Relaxed point defects in AgAsS (Pnma)

Each is one defect in a periodic cell, named by the atoms that it adds and removes. Nearby atoms may have rearranged, and its site needn't be the most stable one. Unless it was free, the lattice is the bulk crystal's, which may come from another functional.

P in place of one S atom (Ag16As16PS15, charge +1), relaxed in r2SCAN:
48
Lattice="0 7.7264 -6.0476 0 -7.7264 -6.0476 -12.0294 0 0" pbc="T T T"
S -1.908 0.945 -10.772
P -7.935 1.531 -10.594
As -11.897 0.942 -9.893
Ag -3.995 -2.767 -9.503
Ag -4.04 0.99 -9.394
Ag -7.997 -0.39 -8.83
As -0.12 -4.859 -8.282
As -0.076 -0.997 -8.229
Ag -8.05 2.371 -8.248
As -0.153 2.869 -8.24
S -3.893 -4.792 -7.969
S -4.197 -0.964 -7.723
S -4.152 2.924 -7.733
S -10.108 -4.881 -7.432
S -10.06 -1.058 -7.341
S -10.231 2.893 -7.182
As -5.915 -4.832 -7.1
As -6.238 -0.923 -6.865
As -6.115 2.894 -6.713
Ag -1.968 -1.03 -6.496
Ag -1.989 6.81 -6.473
Ag -1.902 -4.884 -6.421
Ag -1.984 2.917 -6.449
Ag -10.017 -6.797 -5.706
Ag -10.158 -3.036 -5.672
Ag -10.106 0.83 -5.662
Ag -9.993 4.793 -5.503
As -5.77 -6.619 -5.313
As -5.914 -3.088 -5.294
As -5.899 4.954 -5.152
As -5.889 0.917 -5.143
S -1.885 0.926 -4.853
S -1.939 -2.922 -4.781
S -1.894 4.862 -4.825
S -7.94 -3.89 -4.487
S -7.963 0.994 -4.315
S -7.892 5.137 -4.164
As -11.929 0.939 -3.877
As -11.935 4.82 -3.852
As -11.954 -2.917 -3.844
Ag -4.106 -2.957 -3.451
Ag -3.966 0.902 -3.456
Ag -7.937 3.01 -2.696
Ag -8.11 -0.36 -2.291
As -0.159 -0.976 -2.214
S -4.119 -0.989 -1.777
S -10.202 -1.055 -1.212
As -6.113 -0.903 -0.813

P in place of one S atom (Ag16As16PS15, atomic moments summing to 0.7 μB), loosely relaxed in r2SCAN:
48
Lattice="0 7.7264 -6.0476 0 -7.7264 -6.0476 -12.0294 0 0" pbc="T T T"
As -5.918 0.974 -11.241
S -1.917 0.964 -10.811
P -7.976 0.961 -10.309
As -11.897 0.962 -9.946
Ag -4.023 -2.874 -9.495
Ag -4.064 0.95 -9.475
Ag -7.989 -0.881 -8.685
Ag -7.962 2.788 -8.692
As -0.105 -4.837 -8.258
As -0.094 -0.961 -8.263
As -0.094 2.881 -8.263
S -4.1 -4.817 -7.832
S -4.107 -0.968 -7.788
S -4.12 2.902 -7.8
S -10.123 -4.841 -7.313
S -10.124 -0.986 -7.293
S -10.115 2.908 -7.315
As -6.111 -4.83 -6.893
As -6.128 -0.962 -6.874
As -6.133 2.925 -6.86
Ag -1.966 -4.869 -6.479
Ag -1.943 -0.967 -6.475
Ag -1.959 2.909 -6.488
Ag -1.96 6.795 -6.472
Ag -9.931 -6.802 -5.671
Ag -10.042 -2.918 -5.621
Ag -10.051 0.97 -5.645
Ag -10.039 4.838 -5.638
As -5.89 -2.911 -5.224
As -5.9 0.977 -5.22
As -5.881 4.867 -5.212
S -1.905 -2.915 -4.815
S -1.903 0.971 -4.807
S -1.888 4.839 -4.806
S -7.903 -2.951 -4.272
S -7.916 0.966 -4.286
S -7.903 4.877 -4.273
As -11.927 -2.904 -3.867
As -11.92 0.964 -3.872
As -11.909 4.826 -3.863
Ag -4.035 -2.916 -3.448
Ag -4.039 0.958 -3.44
Ag -7.959 -0.979 -2.621
Ag -7.979 2.915 -2.618
As -0.117 -0.97 -2.22
S -4.095 -0.979 -1.776
S -10.128 -0.979 -1.299
As -6.111 -0.95 -0.838

P in place of one S atom (Ag32As32PS31, charge -1), relaxed in r2SCAN:
96
Lattice="12.0294 -7.7264 0 -12.0294 -7.7264 0 0 -7.7264 -12.0952" pbc="T T T"
Ag 2.01 -18.376 -11.688
Ag -9.893 -14.492 -11.689
Ag 1.99 -14.494 -11.695
Ag 2.011 -10.61 -11.691
As -5.888 -18.354 -11.276
As 6.14 -18.352 -11.275
As 6.137 -14.49 -11.276
As -5.938 -14.49 -11.168
S -1.875 -18.345 -10.821
S -1.875 -14.487 -10.805
S 10.135 -14.485 -10.818
S -1.876 -10.627 -10.821
S 4.139 -18.309 -10.327
P -7.963 -14.488 -10.254
S 4.128 -14.485 -10.335
S 4.139 -10.662 -10.328
As 0.139 -18.355 -9.89
As 0.143 -14.489 -9.888
As 0.139 -10.622 -9.892
As 0.147 -6.762 -9.932
Ag -4.033 -18.355 -9.48
Ag -4.025 -14.504 -9.461
Ag 7.988 -14.498 -9.474
Ag -4.035 -10.637 -9.479
Ag -7.973 -12.62 -8.705
Ag 4.065 -8.624 -8.7
Ag 4.05 -16.399 -8.644
Ag 4.051 -12.565 -8.644
As -0.109 -20.295 -8.256
As -0.107 -8.684 -8.257
As -0.109 -16.421 -8.243
As -0.11 -12.557 -8.244
S -4.132 -16.437 -7.791
S -4.135 -12.555 -7.797
S 7.903 -12.565 -7.803
S -4.125 -8.698 -7.802
S 1.899 -16.419 -7.299
S 1.898 -12.569 -7.3
S -10.136 -12.541 -7.305
S 1.896 -8.721 -7.306
As -6.153 -12.542 -6.871
As 5.879 -8.715 -6.866
As 5.901 -12.565 -6.844
As -6.128 -8.692 -6.845
Ag -1.977 -16.419 -6.457
Ag 10.055 -12.562 -6.466
Ag -1.984 -12.545 -6.463
Ag -1.97 -8.675 -6.467
Ag 1.991 -6.771 -5.662
Ag 1.996 -14.495 -5.619
Ag -10.035 -10.63 -5.627
Ag 1.996 -10.635 -5.627
As -5.907 -14.49 -5.238
As 6.151 -14.491 -5.195
As -5.881 -10.623 -5.204
As 6.149 -10.635 -5.201
S -1.896 -14.483 -4.798
S -1.885 -10.611 -4.796
S 10.145 -10.634 -4.793
S -1.881 -6.758 -4.776
S 4.136 -14.489 -4.264
S -7.897 -10.603 -4.271
S 4.133 -10.646 -4.269
S 4.119 -6.76 -4.281
As 0.11 -14.488 -3.849
As 0.122 -10.626 -3.85
As 0.134 -6.763 -3.848
As 0.123 -2.899 -3.847
Ag -4.047 -14.495 -3.447
Ag -4.023 -10.631 -3.423
Ag 8.007 -10.636 -3.418
Ag -4.02 -6.769 -3.394
Ag 4.06 -12.559 -2.562
Ag -7.969 -8.69 -2.563
Ag 4.041 -8.699 -2.615
Ag 4.043 -4.816 -2.616
As -0.136 -16.423 -2.202
As -0.137 -12.555 -2.203
As -0.12 -8.693 -2.197
As -0.118 -4.834 -2.195
S -4.116 -12.573 -1.763
S -4.106 -8.717 -1.751
S 7.914 -8.687 -1.762
S -4.105 -4.82 -1.748
S 1.873 -12.569 -1.27
S -10.156 -8.686 -1.27
S 1.893 -8.704 -1.264
S 1.895 -4.828 -1.264
As -6.113 -8.664 -0.781
As 5.9 -8.698 -0.825
As -6.114 -4.865 -0.779
As 5.9 -4.831 -0.825
Ag -1.98 -12.551 -0.394
Ag -1.981 -8.675 -0.393
Ag 10.051 -8.69 -0.393
Ag -1.981 -4.842 -0.39

One S vacancy (Ag16As16S15), loosely relaxed in r2SCAN:
47
Lattice="0 7.7264 -6.0476 0 -7.7264 -6.0476 -12.0294 0 0" pbc="T T T"
As -6.29 0.966 -11.281
S -1.949 0.966 -10.733
As -11.937 0.968 -9.864
Ag -4.318 0.967 -9.692
Ag -4.015 -2.879 -9.46
Ag -8.003 -1.509 -8.407
Ag -8.006 3.447 -8.398
As -0.083 -4.831 -8.234
As -0.103 -0.967 -8.226
As -0.103 2.899 -8.225
S -4.05 -4.838 -7.826
S -4.086 -0.904 -7.837
S -4.085 2.831 -7.836
S -10.054 -4.816 -7.366
S -10.123 -0.931 -7.272
S -10.125 2.871 -7.267
As -6.084 -4.909 -6.874
As -6.059 -1.008 -6.85
As -6.058 2.932 -6.849
Ag -1.98 -0.957 -6.462
Ag -1.98 2.923 -6.459
Ag -1.955 6.868 -6.451
Ag -1.965 -4.921 -6.442
Ag -10.362 -6.764 -5.798
Ag -10.122 -2.919 -5.653
Ag -10.112 4.863 -5.657
Ag -10.006 0.966 -5.557
As -5.839 -2.98 -5.242
As -5.886 0.96 -5.205
As -5.834 4.9 -5.232
S -1.889 -2.917 -4.805
S -1.891 0.976 -4.795
S -1.884 4.866 -4.8
S -7.914 -2.982 -4.405
S -7.911 4.892 -4.398
S -7.877 0.952 -4.235
As -11.916 0.97 -3.852
As -11.924 -2.903 -3.846
As -11.917 4.839 -3.845
Ag -4.021 -2.932 -3.419
Ag -4.033 0.943 -3.427
Ag -7.849 -1.093 -2.65
Ag -7.87 2.999 -2.651
As -0.083 -0.961 -2.191
S -4.051 -0.981 -1.767
S -10.051 -0.973 -1.333
As -6.085 -0.899 -0.812

One S vacancy (Ag16As16S15, charge -2), loosely relaxed in r2SCAN:
47
Lattice="0 7.7264 -6.0476 0 -7.7264 -6.0476 -12.0294 0 0" pbc="T T T"
Ag -9.269 0.932 -11.143
S -2.049 0.969 -10.577
As -11.887 0.97 -9.961
Ag -4.604 1.002 -9.642
Ag -4.061 -2.823 -9.545
Ag -8.021 -0.412 -8.996
Ag -8.047 2.308 -8.993
As -0.082 -0.926 -8.231
As -0.082 2.863 -8.24
As -0.038 -4.876 -8.13
S -3.972 -4.772 -7.891
S -4.198 -0.903 -7.816
S -4.204 2.868 -7.798
S -10.112 -1.024 -7.277
S -10.102 2.937 -7.308
S -10.042 -4.945 -7.225
As -6.039 -4.803 -6.992
As -6.241 -0.932 -6.924
As -6.247 2.893 -6.893
Ag -2.025 -0.945 -6.488
Ag -2.008 2.901 -6.477
Ag -1.974 -4.995 -6.37
Ag -1.964 6.938 -6.377
Ag -10.039 0.965 -5.656
Ag -10.025 -2.964 -5.593
Ag -10.053 4.849 -5.607
As -6.484 -6.758 -5.349
As -5.876 -2.938 -5.309
As -5.957 0.973 -5.252
As -5.918 4.861 -5.268
S -1.847 -2.896 -4.786
S -1.85 4.849 -4.777
S -1.853 0.973 -4.749
S -7.854 -3.144 -4.262
S -7.901 5.039 -4.257
S -7.936 0.967 -4.228
As -11.884 -2.879 -3.798
As -11.866 0.968 -3.804
As -11.886 4.821 -3.793
Ag -4.05 -2.951 -3.483
Ag -4.075 0.953 -3.46
Ag -7.981 -1.138 -2.675
Ag -7.973 3.052 -2.634
As -0.036 -0.924 -2.084
S -4.012 -1.001 -1.796
S -10.041 -0.871 -1.181
As -6.094 -0.994 -0.926

One S vacancy (Ag16As16S15, charge -4), loosely relaxed in r2SCAN:
47
Lattice="0 7.7264 -6.0476 0 -7.7264 -6.0476 -12.0294 0 0" pbc="T T T"
As -6.875 1.139 -11.153
Ag -9.404 1.165 -10.932
S -2.669 0.936 -10.616
As -11.716 0.893 -10.031
Ag -4.889 1.232 -9.6
Ag -3.988 -2.957 -9.41
Ag -7.804 2.553 -9.007
Ag -8.089 -0.291 -8.812
As -11.952 2.728 -8.365
As -12.016 -0.875 -8.322
As -0.156 -4.91 -8.199
S -4.238 -0.873 -7.857
S -4.406 -4.937 -7.781
S -4.122 2.823 -7.634
S -9.929 2.947 -7.359
S -10.179 -4.975 -7.262
S -10.044 -1.021 -7.238
As -6.217 -0.883 -6.855
As -6.461 -4.792 -6.793
As -6.17 2.956 -6.787
Ag -1.998 -0.942 -6.604
Ag -2.152 -5.351 -6.528
Ag -1.779 2.891 -6.547
Ag -2.127 7.146 -6.43
Ag -9.913 -3.045 -5.625
Ag -9.994 1.037 -5.643
Ag -9.921 4.869 -5.598
As -5.95 -2.889 -5.267
As -5.772 4.95 -5.271
As -5.938 1.001 -5.175
S -1.713 -3.052 -5.05
S -1.883 0.942 -4.803
S -1.837 4.831 -4.806
S -7.868 -2.829 -4.151
S -7.921 0.98 -4.155
S -7.781 5.209 -4.234
As -11.854 -2.947 -3.887
As -11.915 0.91 -3.825
As -11.881 4.778 -3.828
Ag -3.909 -3.445 -3.744
Ag -4.041 0.837 -3.374
Ag -8.136 3.177 -2.764
Ag -7.689 -1.055 -2.269
S -3.782 -1.375 -2.177
As -0.06 -1.001 -2.086
S -10.052 -0.898 -1.227
As -5.608 -0.866 -0.852

One S vacancy (Ag16As16S15, charge -3, atomic moments summing to 0.6 μB), loosely relaxed in r2SCAN:
47
Lattice="0 7.7264 -6.0476 0 -7.7264 -6.0476 -12.0294 0 0" pbc="T T T"
Ag -9.171 0.868 -10.897
S -2.214 0.964 -10.534
As -11.661 0.949 -10.072
Ag -4.605 1.01 -9.687
Ag -4.017 -2.751 -9.55
Ag -7.93 2.302 -8.873
Ag -8.028 -0.44 -8.746
As -0.024 -0.854 -8.319
As -12.018 2.776 -8.321
As -0.107 -4.856 -8.176
S -4.08 -4.751 -7.903
S -4.191 -0.863 -7.802
S -4.194 2.835 -7.776
S -10.118 -4.953 -7.281
S -10.061 2.983 -7.272
S -10.127 -1.066 -7.212
As -6.151 -4.82 -6.997
As -6.218 -0.924 -6.887
As -6.241 2.871 -6.887
Ag -1.932 2.889 -6.555
Ag -1.964 -0.957 -6.549
Ag -2.058 -5.187 -6.412
Ag -2.019 7.123 -6.421
Ag -10.043 0.981 -5.663
Ag -10.026 -3.049 -5.58
Ag -10.034 4.926 -5.601
As -6.496 -6.735 -5.349
As -5.889 -3.016 -5.269
As -5.94 0.971 -5.254
As -5.904 4.96 -5.256
S -1.852 -2.931 -4.857
S -1.856 4.864 -4.861
S -1.892 0.964 -4.797
S -7.867 -3.186 -4.226
S -7.931 0.966 -4.236
S -7.888 5.124 -4.232
As -11.909 -2.894 -3.829
As -11.916 0.976 -3.834
As -11.915 4.829 -3.838
Ag -4.004 -3.026 -3.489
Ag -4.075 0.963 -3.447
Ag -8.04 -1.147 -2.678
Ag -8.056 3.088 -2.691
As -0.086 -0.923 -2.117
S -4.071 -1.026 -1.833
S -10.1 -0.838 -1.209
As -6.145 -0.949 -0.933

One S vacancy (Ag16As16S15, charge -1, atomic moments summing to 0.6 μB), relaxed in r2SCAN:
47
Lattice="0 7.7264 -6.0476 0 -7.7264 -6.0476 -12.0294 0 0" pbc="T T T"
Ag -9.259 0.959 -11.294
As -6.483 0.955 -11.294
S -1.942 0.969 -10.65
As -11.861 0.974 -9.915
Ag -4.551 0.979 -9.582
Ag -4.062 -2.878 -9.502
Ag -7.997 -0.427 -9.051
Ag -8.01 2.341 -9.048
As -0.06 -4.865 -8.153
As -0.033 -0.943 -8.226
As -0.04 2.883 -8.226
S -4.084 -4.824 -7.807
S -4.163 -0.932 -7.812
S -4.165 2.871 -7.809
S -10.015 -0.975 -7.36
S -10.023 2.903 -7.362
S -10.075 -4.902 -7.214
As -6.145 -4.809 -6.93
As -6.211 -0.936 -6.93
As -6.212 2.869 -6.916
Ag -1.982 -0.946 -6.481
Ag -1.981 2.901 -6.472
Ag -1.988 -4.946 -6.397
Ag -1.979 6.894 -6.404
Ag -10.038 -2.888 -5.619
Ag -10.038 0.961 -5.65
Ag -10.04 4.815 -5.625
As -5.914 -2.926 -5.277
As -5.927 0.964 -5.257
As -5.925 4.843 -5.259
S -1.87 -2.887 -4.765
S -1.869 4.839 -4.76
S -1.871 0.972 -4.745
S -7.896 -3.099 -4.242
S -7.917 0.96 -4.249
S -7.905 5.005 -4.238
As -11.892 -2.868 -3.812
As -11.878 0.97 -3.816
As -11.888 4.813 -3.813
Ag -4.063 -2.911 -3.452
Ag -4.071 0.952 -3.438
Ag -8.024 -1.098 -2.669
Ag -8.027 3.012 -2.656
As -0.058 -0.923 -2.105
S -4.091 -0.972 -1.74
S -10.071 -0.888 -1.172
As -6.16 -0.998 -0.873

One interstitial H atom (Ag16As16HS16, charge +1), loosely relaxed in r2SCAN:
49
Lattice="0 7.7264 -6.0476 0 -7.7264 -6.0476 -12.0294 0 0" pbc="T T T"
S -1.933 0.966 -10.857
S -7.962 0.841 -10.521
H -7.942 2.135 -10.073
As -11.961 0.96 -9.905
Ag -3.965 -2.871 -9.465
Ag -4.064 0.977 -9.505
Ag -8.003 -1.001 -8.599
As -0.109 -4.842 -8.281
As -0.129 -0.98 -8.27
As -0.148 2.895 -8.265
Ag -8.083 3.661 -8.248
S -4.069 -4.851 -7.86
S -4.102 -0.938 -7.815
S -4.135 2.901 -7.82
S -10.12 -4.847 -7.352
S -10.149 -0.964 -7.328
S -10.187 2.831 -7.273
As -6.094 -4.809 -6.975
As -6.111 -0.95 -6.885
As -6.104 2.941 -6.813
Ag -1.944 -4.837 -6.493
Ag -1.959 -0.971 -6.481
Ag -1.991 2.896 -6.486
Ag -1.942 6.768 -6.482
Ag -10.246 -6.808 -5.732
Ag -10.16 -2.915 -5.695
Ag -10.035 0.891 -5.594
Ag -10.047 4.802 -5.639
As -5.821 -6.748 -5.341
As -5.879 -2.919 -5.274
As -5.903 0.953 -5.207
As -5.843 4.856 -5.175
S -1.912 -2.911 -4.816
S -1.896 0.959 -4.823
S -1.882 4.826 -4.821
S -7.95 -2.996 -4.421
S -7.907 0.919 -4.258
S -7.896 4.889 -4.306
As -11.939 -2.907 -3.87
As -11.923 0.952 -3.874
As -11.91 4.823 -3.872
Ag -4.045 -2.924 -3.472
Ag -4.016 0.93 -3.475
Ag -7.947 -1.084 -2.664
Ag -8.001 2.922 -2.672
As -0.113 -0.983 -2.226
S -4.075 -0.984 -1.793
S -10.113 -1.018 -1.319
As -6.08 -1.016 -0.866

One interstitial H atom (Ag16As16HS16, charge -1), relaxed in r2SCAN:
49
Lattice="0 7.7264 -6.0476 0 -7.7264 -6.0476 -12.0294 0 0" pbc="T T T"
As -5.88 0.953 -11.239
S -1.973 1.035 -10.907
S -7.891 0.968 -10.302
As -11.879 1.517 -10.314
As -11.948 -2.866 -9.826
Ag -4.035 -2.765 -9.495
Ag -4.012 0.906 -9.418
Ag -8.057 -0.934 -8.596
Ag -8.004 2.894 -8.596
As -0.165 -4.797 -8.253
As -0.143 -0.914 -8.349
As -0.098 2.95 -8.253
S -4.203 -4.794 -7.891
S -4.118 2.878 -7.764
S -4.08 -0.974 -7.686
S -10.167 -4.801 -7.32
S -10.177 -1.046 -7.294
S -10.138 2.825 -7.267
As -6.168 -4.849 -6.87
As -6.148 -0.977 -6.866
As -6.13 2.875 -6.836
Ag -2.093 -4.686 -6.529
Ag -1.806 -1.235 -6.506
Ag -1.935 2.823 -6.448
Ag -2.005 6.759 -6.399
Ag -9.84 -6.864 -5.807
Ag -10.141 -2.88 -5.55
Ag -10.105 0.839 -5.615
Ag -10.112 4.711 -5.543
As -5.954 -2.915 -5.207
As -5.93 0.935 -5.189
As -5.912 4.834 -5.2
H -11.958 -4.881 -5.069
S -1.886 0.851 -4.82
S -1.912 4.784 -4.794
S -1.976 -2.913 -4.629
S -7.959 -2.924 -4.254
S -7.949 0.965 -4.264
S -7.926 4.861 -4.271
As -11.939 0.984 -3.813
As -11.973 -2.766 -3.734
Ag -4.007 0.948 -3.469
Ag -4.153 -2.914 -3.381
Ag -7.991 -0.96 -2.589
Ag -8.035 2.926 -2.608
As -0.156 -0.891 -2.126
S -4.128 -0.954 -1.741
S -10.139 -1.104 -1.257
As -6.137 -0.965 -0.805

One interstitial H atom (Ag16As16HS16, atomic moments summing to 0.6 μB), relaxed in r2SCAN:
49
Lattice="0 7.7264 -6.0476 0 -7.7264 -6.0476 -12.0294 0 0" pbc="T T T"
As -5.861 1.431 -10.957
S -1.867 0.965 -10.894
S -7.969 1.023 -10.292
As -11.899 0.946 -9.923
Ag -4.06 -3.027 -9.536
Ag -3.787 0.822 -9.335
Ag -8 -0.955 -8.721
Ag -8.098 2.968 -8.577
As -0.1 -4.847 -8.27
As -0.111 -0.974 -8.256
As -0.144 2.875 -8.254
S -4.102 -4.904 -7.819
S -4.129 -1.104 -7.808
S -4.109 2.871 -7.791
S -10.113 -4.836 -7.351
S -10.123 -0.974 -7.336
S -10.206 2.907 -7.237
As -6.117 -4.755 -6.888
As -6.165 -0.898 -6.925
As -6.143 2.869 -6.886
Ag -1.96 -4.789 -6.5
Ag -1.974 -0.945 -6.49
Ag -1.978 6.743 -6.507
Ag -1.976 2.902 -6.448
Ag -10.041 -6.765 -5.675
Ag -10.104 -2.915 -5.666
Ag -10.027 0.921 -5.619
Ag -10.055 4.895 -5.616
As -5.925 -2.786 -5.316
As -5.9 4.783 -5.271
As -5.893 0.967 -5.244
S -1.91 -2.892 -4.803
S -1.913 0.954 -4.788
S -1.905 4.837 -4.792
S -7.933 -2.951 -4.371
S -7.893 0.916 -4.275
S -7.91 4.811 -4.307
H -5.763 -5.007 -4.053
As -11.929 -2.921 -3.864
As -11.921 0.942 -3.875
As -11.92 4.828 -3.861
Ag -4.08 -2.992 -3.498
Ag -4.06 0.876 -3.433
Ag -7.963 -1.106 -2.655
Ag -7.957 2.881 -2.637
As -0.102 -0.983 -2.217
S -4.139 -1.076 -1.799
S -10.11 -0.967 -1.308
As -6.132 -1.099 -0.867

One interstitial P atom (Ag16As16PS16, charge -3), loosely relaxed in r2SCAN:
49
Lattice="0 7.7264 -6.0476 0 -7.7264 -6.0476 -12.0294 0 0" pbc="T T T"
S -1.868 0.965 -10.686
As -11.809 0.851 -9.894
S -6.587 0.669 -9.55
Ag -4.168 -3.193 -9.47
Ag -3.852 0.755 -9.134
Ag -7.828 2.786 -8.782
Ag -8.021 -1.284 -8.521
As -0.177 -1.059 -8.266
As -0.011 2.84 -8.281
S -10.329 -4.77 -7.953
S -4.108 2.938 -7.766
S -4.295 -4.84 -7.679
S -4.193 -1.225 -7.629
S -10.182 -1.02 -7.291
S -10.05 2.841 -7.304
As -6.128 2.976 -6.835
As -6.189 -1.075 -6.675
Ag -2.126 -5.065 -6.552
Ag -2.07 7.049 -6.555
Ag -1.985 -1.204 -6.491
Ag -1.899 2.969 -6.53
As -7.218 -4.827 -6.256
Ag -9.843 -6.869 -6.185
Ag -9.956 -3.018 -5.828
Ag -10.118 0.942 -5.615
Ag -10.239 4.716 -5.636
As -5.446 -6.465 -5.343
As -5.893 5.012 -5.272
As -5.911 0.99 -5.208
As -5.933 -2.907 -5.012
S -2.075 0.871 -5.001
S -2.133 4.983 -4.955
P -8.978 -5.067 -4.9
S -1.813 -3.103 -4.838
S -7.99 4.973 -4.497
S -7.959 1.209 -4.351
As -0.084 0.944 -4.037
As -0.137 4.797 -4.007
As -11.847 -2.916 -3.896
S -7.52 -2.452 -3.588
Ag -3.887 -2.935 -3.437
Ag -4.064 1.283 -3.443
Ag -7.752 3.215 -2.668
As -0.384 2.857 -2.464
As -0.258 -0.959 -2.321
Ag -8.008 -0.232 -2.306
S -4.131 -0.911 -1.914
S -10.255 -1.128 -1.403
As -6.019 -0.69 -0.763

One interstitial P atom (Ag16As16PS16, charge -1), loosely relaxed in r2SCAN:
49
Lattice="0 7.7264 -6.0476 0 -7.7264 -6.0476 -12.0294 0 0" pbc="T T T"
S -2.028 0.925 -10.662
P -6.382 0.266 -10.083
S -8.372 0.844 -9.957
As -11.985 0.917 -9.848
Ag -3.975 -2.655 -9.619
Ag -4.086 0.847 -9.151
Ag -7.819 2.814 -8.404
Ag -8.22 -1.239 -8.283
As -0.229 -1.028 -8.188
As -0.148 2.855 -8.178
S -4.062 -4.713 -8.137
S -4.12 2.887 -7.719
S -4.094 -1.135 -7.542
S -10.12 -4.911 -7.358
S -10.143 2.951 -7.301
As -6.058 -4.697 -7.107
S -10.363 -1.067 -7.045
As -6.165 -0.999 -6.749
Ag -2.086 -5.158 -6.58
As -6.08 3.062 -6.629
Ag -1.99 7.027 -6.556
Ag -2.01 2.995 -6.424
Ag -1.946 -1.029 -6.263
As -5.241 -6.669 -5.891
Ag -10.149 -6.884 -5.687
Ag -10.002 1.056 -5.666
Ag -10.143 4.922 -5.663
Ag -10.047 -3.138 -5.551
As -5.889 -2.983 -5.249
As -5.919 1.026 -5.247
S -1.836 -3.124 -4.889
S -1.858 4.963 -4.869
As -6.029 5.734 -4.92
S -1.844 1.008 -4.819
S -7.891 -3.176 -4.295
S -7.923 0.97 -4.271
S -8.038 4.956 -4.295
As -11.865 0.953 -3.883
As -11.929 -3.027 -3.831
As -11.939 4.828 -3.831
Ag -3.988 -3.209 -3.593
Ag -4.025 0.878 -3.538
Ag -7.961 -1.117 -2.812
Ag -8.016 2.988 -2.706
As -0.091 -0.977 -2.251
As -0.122 2.818 -2.213
S -3.944 -1.188 -2.051
S -10.073 -0.992 -1.398
As -5.979 -0.873 -1.181

One interstitial P atom (Ag16As16PS16, charge +1), relaxed in r2SCAN:
49
Lattice="0 7.7264 -6.0476 0 -7.7264 -6.0476 -12.0294 0 0" pbc="T T T"
S -1.947 0.976 -10.822
P -7.947 0.893 -10.691
As -11.937 0.971 -9.945
Ag -3.95 -2.797 -9.516
Ag -4.135 0.958 -9.494
S -7.706 0.965 -8.753
As -0.114 -4.845 -8.294
Ag -8.108 -1.621 -8.298
As -0.187 -0.954 -8.278
As -0.189 2.895 -8.282
Ag -8.11 3.522 -8.335
S -4.038 -4.799 -7.935
S -4.117 -0.947 -7.797
S -4.113 2.871 -7.795
S -10.108 -4.83 -7.401
S -10.27 -1.012 -7.226
S -10.27 2.957 -7.227
As -6.044 -4.808 -7.015
As -6.081 -1.093 -6.802
As -6.083 2.998 -6.817
Ag -1.96 -4.884 -6.508
Ag -1.991 -0.934 -6.467
Ag -1.983 2.906 -6.463
Ag -1.949 6.84 -6.504
Ag -10.095 -6.763 -5.74
Ag -10.025 0.967 -5.657
Ag -10.151 4.96 -5.652
Ag -10.142 -3.008 -5.639
As -5.782 -6.781 -5.435
As -5.824 -3.011 -5.204
As -5.951 0.959 -5.226
As -5.827 4.917 -5.211
S -1.882 -2.917 -4.873
S -1.879 4.872 -4.86
S -1.916 0.979 -4.817
S -7.921 -2.957 -4.432
S -7.922 4.907 -4.441
S -7.938 0.967 -4.26
As -11.943 -2.907 -3.863
As -11.926 0.973 -3.913
As -11.935 4.853 -3.857
Ag -3.943 -3.015 -3.472
Ag -4.068 0.957 -3.496
Ag -7.946 -1.067 -2.69
Ag -7.96 3.01 -2.702
As -0.121 -0.94 -2.256
S -4.019 -1.01 -1.891
S -10.114 -0.949 -1.373
As -6.028 -1.011 -0.972

One interstitial P atom (Ag16As16PS16, charge -2, atomic moments summing to 0.6 μB), loosely relaxed in r2SCAN:
49
Lattice="0 7.7264 -6.0476 0 -7.7264 -6.0476 -12.0294 0 0" pbc="T T T"
S -2.032 0.919 -10.617
P -6.386 0.157 -10.147
S -8.339 0.887 -10.017
As -11.986 0.896 -9.812
Ag -4.181 -2.68 -9.637
Ag -4.168 0.888 -9.145
Ag -7.884 2.827 -8.431
As -0.149 -4.912 -8.247
Ag -8.27 -1.062 -8.203
As -0.307 -1.018 -8.165
As -0.134 2.902 -8.188
S -4.081 -4.708 -8.103
S -4.151 2.963 -7.749
S -4.094 -1.116 -7.556
S -10.197 -5.011 -7.251
S -10.158 3.046 -7.26
As -6.058 -4.836 -7.047
S -10.444 -1.028 -7.005
As -6.155 -0.99 -6.746
As -6.13 3.086 -6.674
Ag -2.107 -5.232 -6.577
Ag -2.027 3.128 -6.473
Ag -1.927 6.967 -6.491
Ag -2.022 -1.019 -6.171
As -5.146 -6.848 -5.922
Ag -10.183 -7.108 -5.658
Ag -9.992 1.115 -5.706
Ag -10.018 -3.12 -5.61
Ag -10.096 5.082 -5.602
As -5.906 -3.015 -5.274
As -5.921 1.062 -5.29
S -1.781 -3.167 -4.936
S -1.748 1.097 -4.902
As -6.253 5.611 -4.916
S -1.962 4.967 -4.766
S -7.901 -3.141 -4.305
S -7.923 0.96 -4.318
S -8.22 4.86 -3.969
As -11.891 -3.01 -3.851
As -11.821 0.982 -3.869
As -11.982 4.862 -3.826
Ag -3.964 -3.149 -3.659
Ag -3.97 1.03 -3.681
Ag -7.738 -1.069 -2.803
Ag -8.067 2.796 -2.559
S -3.654 -1.046 -2.277
As -0.038 -0.983 -2.235
S -9.959 -1.019 -1.511
As -5.704 -1.027 -1.282
